Relaxed structures from a DFT study of the aqueous equilibrium [MoO2Cl2(H2O)2] ⇌ [MoO2Cl2(OH)(H2O)]⁻ + H⁺

They can include metastable forms and fragments. Learned potentials proposed many of the starting structures.

A dissolved species (2 Cl, 4 H, 1 Mo and 4 O atoms, singlet), relaxed in B3LYP-D4 in a continuum of water:
11
pbc="F F F"
Mo -0.223 0.432 1.02
Cl -2.355 -0.123 0.16
Cl 2.134 0.55 0.85
O -0.527 2.043 1.421
O -0.324 -0.384 2.494
O 0.031 1.076 -1.231
O 0.243 -1.62 -0.042
H -0.622 0.757 -1.876
H 0.898 0.944 -1.65
H 1.126 -1.74 -0.429
H -0.382 -1.933 -0.717

A dissolved species (2 Cl, 2 H, 1 Mo and 3 O atoms, singlet), relaxed in B3LYP-D4 in a continuum of water:
8
pbc="F F F"
Mo 0.707 -0.433 -0.166
Cl 1.218 1.751 -0.902
Cl -0.713 -2.049 0.808
O 1.042 -1.249 -1.599
O -1.088 0.722 0.376
O 2.04 -0.657 0.836
H -1.932 0.305 0.624
H -1.273 1.61 0.023

A dissolved species (2 Cl, 2 H, 1 Mo and 3 O atoms, singlet), relaxed in B3LYP-D4 in a continuum of water:
8
pbc="F F F"
Mo -0.135 0.619 -0.56
Cl 2.181 0.202 -0.753
Cl -2.264 0.263 0.397
O -0.556 0.429 -2.178
O -0.041 2.276 -0.282
O 0.189 -1.087 0.799
H -0.449 -1.332 1.492
H 1.076 -1.37 1.086

A dissolved species with 12 outer waters (2 Cl, 28 H, 1 Mo and 16 O atoms, singlet), relaxed in B3LYP-D4 in a continuum of water:
47
pbc="F F F"
Mo -0.86 0.023 1.996
Cl 0.622 -1.752 2.545
Cl -2.064 1.56 0.596
O -1.696 -1.491 0.497
O -0.059 1.217 2.89
O -2.162 -0.439 2.977
O 0.576 0.212 0.27
H -1.979 -2.359 0.916
H -1.19 -1.723 -0.326
H 0.192 0.467 -0.613
H 1.181 -0.557 0.06
O -5.191 -3.261 0.985
H -4.98 -2.487 0.405
H -5.593 -3.918 0.397
O 4.856 1.246 0.088
H 5.048 0.819 0.937
H 3.972 1.678 0.209
O -4.341 -1.074 -0.443
H -3.396 -1.101 -0.176
H -4.331 -1.202 -1.404
O 1.862 2.366 -2.549
H 2.589 1.963 -3.048
H 1.146 1.693 -2.553
O 4.159 -0.575 -1.826
H 3.829 -0.045 -2.568
H 4.457 0.089 -1.152
O 1.644 4.535 1.803
H 1.88 3.791 1.205
H 0.68 4.438 1.957
O -0.326 -2.083 -1.772
H -0.521 -2.889 -2.274
H 0.607 -2.159 -1.457
O 2.37 2.382 0.169
H 1.764 1.646 0.398
H 2.235 2.479 -0.805
O -0.28 0.6 -2.253
H -1.162 0.98 -2.382
H -0.39 -0.377 -2.332
O -1.136 4.276 2.288
H -1.626 5.02 1.904
H -1.454 3.497 1.796
O -2.581 -3.708 1.643
H -3.547 -3.664 1.423
H -2.259 -4.522 1.229
O 2.104 -1.784 -0.599
H 2.881 -1.377 -1.075
H 2.469 -2.428 0.026

A dissolved species with 12 outer waters (2 Cl, 28 H, 1 Mo and 16 O atoms, singlet), relaxed in B3LYP-D4 in a continuum of water:
47
pbc="F F F"
Mo -1.256 0.008 1.867
Cl -0.922 -2.342 1.995
Cl -1.078 2.191 0.959
O -1.636 -0.553 -0.275
O -0.594 0.354 3.393
O -2.934 0.036 2.137
O 0.864 -0.063 1.017
H -0.954 -1.103 -0.754
H -1.95 0.132 -0.928
H 0.998 0.311 0.096
H 1.314 -0.948 0.962
O 2.663 1.599 2.412
H 2.447 1.442 3.359
H 2.013 1.045 1.929
O -5.293 0.355 0.603
H -5.391 -0.421 0.029
H -4.496 0.168 1.139
O 2.235 -2.262 0.307
H 2.632 -2.97 0.835
H 2.981 -1.742 -0.096
O 0.232 -1.923 -1.586
H -0.032 -2.658 -2.189
H 0.906 -2.277 -0.965
O -0.545 -3.961 -3.268
H -0.38 -3.762 -4.203
H -1.501 -4.118 -3.219
O 1.672 1.061 4.973
H 0.845 0.743 4.558
H 2.053 0.278 5.399
O 1.399 0.589 -1.501
H 0.903 1.329 -1.934
H 0.978 -0.239 -1.818
O -4.503 2.503 -0.907
H -4.864 1.754 -0.369
H -5.231 2.78 -1.483
O 3.933 -0.514 -0.867
H 3.168 0.028 -1.154
H 4.337 -0.019 -0.114
O -2.465 1.227 -2.107
H -3.232 1.739 -1.727
H -2.819 0.765 -2.883
O -0.12 2.571 -2.603
H -0.021 2.673 -3.561
H -1.005 2.151 -2.477
O 5.012 0.804 1.318
H 4.192 1.081 1.804
H 5.442 0.157 1.898

A dissolved species (2 Cl, 3 H, 1 Mo and 4 O atoms, charge -1, singlet), relaxed in B3LYP-D4 in a continuum of water:
10
pbc="F F F"
Mo -0.238 0.218 -0.829
Cl -2.274 -0.99 -0.284
Cl -0.865 1.582 1.287
O 1.454 1.069 -0.476
O 0.4 -1.047 -1.778
O -0.973 1.286 -1.928
O 0.57 -1.164 1.007
H 1.407 1.85 0.102
H 0.337 -0.751 1.856
H 0.182 -2.053 1.043

A dissolved species (2 Cl, 1 H, 1 Mo and 3 O atoms, charge -1, singlet), relaxed in B3LYP-D4 in a continuum of water:
7
pbc="F F F"
Mo -0.14 -0.386 -0.064
Cl -0.539 2.026 -0.464
Cl -2.328 -0.526 -1.097
O -0.551 -1.613 1.043
O 0.75 -1.075 -1.336
O 1.211 0.36 1.09
H 1.596 1.213 0.829

A dissolved species (2 Cl, 3 H, 1 Mo and 4 O atoms, charge -1, singlet), relaxed in B3LYP-D4 in a continuum of water:
10
pbc="F F F"
Mo -0.042 -0.443 -0.809
Cl -2.452 -0.273 -0.854
Cl -0.186 2.141 -0.538
O 1.729 -0.075 -0.133
O 0.175 -0.393 -2.495
O -0.016 -2.098 -0.401
O -0.572 -0.173 1.563
H 1.98 0.863 -0.162
H -0.85 0.741 1.738
H 0.234 -0.29 2.093

A dissolved species (2 Cl, 1 H, 1 Mo and 3 O atoms, charge -1, singlet), relaxed in B3LYP-D4 in a continuum of water:
7
pbc="F F F"
Mo 0.446 -0.058 0.117
Cl -0.281 -0.88 -2.075
Cl 0.534 0.923 2.297
O 1.056 -1.584 0.563
O -1.437 0.459 0.217
O 1.68 0.892 -0.573
H -1.998 0.248 -0.546

A dissolved species (2 Cl, 3 H, 1 Mo and 4 O atoms, charge -1, singlet), relaxed in B3LYP-D4 in a continuum of water:
10
pbc="F F F"
Mo -0.554 -0.722 0.184
Cl -0.376 0.005 2.517
Cl -1.751 1.565 -0.008
O 1.239 0.86 -0.117
O 0.739 -1.814 0.438
O -1.969 -1.644 0.351
O -0.503 -0.603 -1.732
H 0.915 1.773 -0.04
H 1.966 0.783 0.522
H 0.295 -0.202 -2.114

A dissolved species with 12 outer waters (2 Cl, 27 H, 1 Mo and 16 O atoms, charge -1, singlet), relaxed in B3LYP-D4 in a continuum of water:
46
pbc="F F F"
Mo -0.452 0.061 -0.2
Cl -2.542 -0.532 0.999
Cl 0.025 1.397 2.109
O 1.414 0.427 -0.487
O -0.683 -1.12 -1.397
O -1.144 1.479 -0.828
O 0.37 -1.599 1.098
H 1.755 1.327 -0.232
H 0.424 -1.493 2.078
H -0.024 -2.504 0.957
O 3.273 -1.59 -0.53
H 3.419 -1.883 0.382
H 2.624 -0.85 -0.454
O -0.804 -4.002 0.995
H -1.252 -3.814 1.855
H -0.195 -4.733 1.176
O -4.078 2.332 0.557
H -3.361 2.921 0.892
H -3.723 1.434 0.697
O -1.949 3.846 1.477
H -1.326 3.131 1.725
H -2.131 4.312 2.308
O -4.208 2.613 -2.189
H -5.108 2.915 -2.38
H -4.177 2.526 -1.205
O 0.255 -1.3 3.821
H 0.147 -0.332 3.762
H 1.038 -1.443 4.375
O 1.805 -3.457 -1.923
H 2.405 -4.178 -2.163
H 2.36 -2.828 -1.397
O -1.983 -2.947 3.279
H -2.453 -2.295 2.73
H -1.211 -2.439 3.607
O 1.915 0.658 -3.21
H 1.78 0.494 -2.249
H 2.878 0.656 -3.327
O 2.103 2.935 0.215
H 3.012 3.102 0.509
H 1.565 2.903 1.028
O 1.126 -1.908 -4.176
H 1.377 -1.005 -3.887
H 1.348 -2.475 -3.405
O 1.337 3.412 -2.532
H 1.498 2.51 -2.875
H 1.554 3.339 -1.583

A dissolved species with 12 outer waters (2 Cl, 27 H, 1 Mo and 16 O atoms, charge -1, singlet), relaxed in B3LYP-D4 in a continuum of water:
46
pbc="F F F"
Mo -1.806 0.574 0.193
Cl -2.59 -1.774 0.231
Cl -3.017 0.506 2.584
O -1.054 2.137 0.857
O -0.798 0.239 -1.172
O -3.24 1.179 -0.482
O -0.077 -0.404 1.427
H -0.087 2.347 1.169
H -0.071 -0.25 2.405
H 0.091 -1.37 1.299
O 0.661 -2.993 0.979
H 0.014 -3.695 1.159
H 1.462 -3.251 1.463
O 1.752 1.279 -2.018
H 0.826 1.03 -1.835
H 2.093 0.537 -2.566
O 2.458 0.571 0.572
H 1.623 0.133 0.839
H 2.305 0.816 -0.372
O -0.319 0.2 4.069
H -0.27 -0.513 4.724
H -1.277 0.325 3.881
O 0.534 -0.416 -5.383
H -0.276 -0.414 -4.823
H 1.253 -0.659 -4.765
O 2.465 -1.042 -3.397
H 3.354 -1.424 -3.441
H 1.959 -1.584 -2.742
O 1.273 2.805 1.62
H 1.264 2.748 2.608
H 1.851 2.065 1.309
O 1.029 2.589 4.336
H 1.858 2.443 4.816
H 0.564 1.719 4.354
O -1.76 -0.438 -3.765
H -1.842 -1.389 -3.526
H -1.465 -0.035 -2.924
O 0.681 -2.12 -1.664
H 0.231 -1.268 -1.485
H 0.795 -2.518 -0.774
O -2.615 3.758 2.523
H -3.047 2.975 2.908
H -2.022 3.341 1.861
O -1.722 -3.056 -2.714
H -2.242 -2.83 -1.922
H -0.8 -2.875 -2.417
